Relaxed surfaces of Rb2PdSe2 (Immm)

Miller indices refer to the conventional cell with roughly a = 3.8 Å, b = 7.7 Å, c = 10.2 Å. A slab's termination, or an adsorbate's site, needn't be the most stable one. Unless it was free, the lattice is the bulk crystal's, which may come from another functional.

A (011) slab (3 Pd, 6 Rb and 6 Se atoms), relaxed in r2SCAN+rVV10:
15
Lattice="3.7861 0 0 1.8931 6.2897 0 0 0 31.7016" pbc="T T F"
Rb 3.786 5.518 8.054
Se 1.893 2.688 8.453
Pd 3.786 1.742 9.782
Se 1.893 0.745 11.087
Rb 1.893 4.152 11.662
Rb 3.786 0.979 13.996
Se 3.786 4.409 14.555
Pd 1.893 3.422 15.851
Se 3.786 2.434 17.146
Rb 3.786 5.864 17.706
Rb 1.893 2.691 20.04
Se 1.893 6.099 20.614
Pd 3.786 5.102 21.919
Se 1.893 4.156 23.249
Rb 3.786 1.326 23.648

A (001) slab (3 Pd, 6 Rb and 6 Se atoms), relaxed in r2SCAN+rVV10:
15
Lattice="3.7861 0 0 0 7.5894 0 0 0 29.8372" pbc="T T F"
Rb 0 0 8.177
Pd 0 3.795 9.833
Se 1.893 2.17 9.864
Se 1.893 5.42 9.864
Rb 0 0 11.887
Rb 1.893 3.795 12.928
Pd 1.893 0 14.919
Se 0 1.635 14.919
Se 0 5.955 14.919
Rb 1.893 3.795 16.91
Rb 0 0 17.95
Se 1.893 2.17 19.973
Pd 0 3.795 20.004
Se 1.893 5.42 19.973
Rb 0 0 21.66
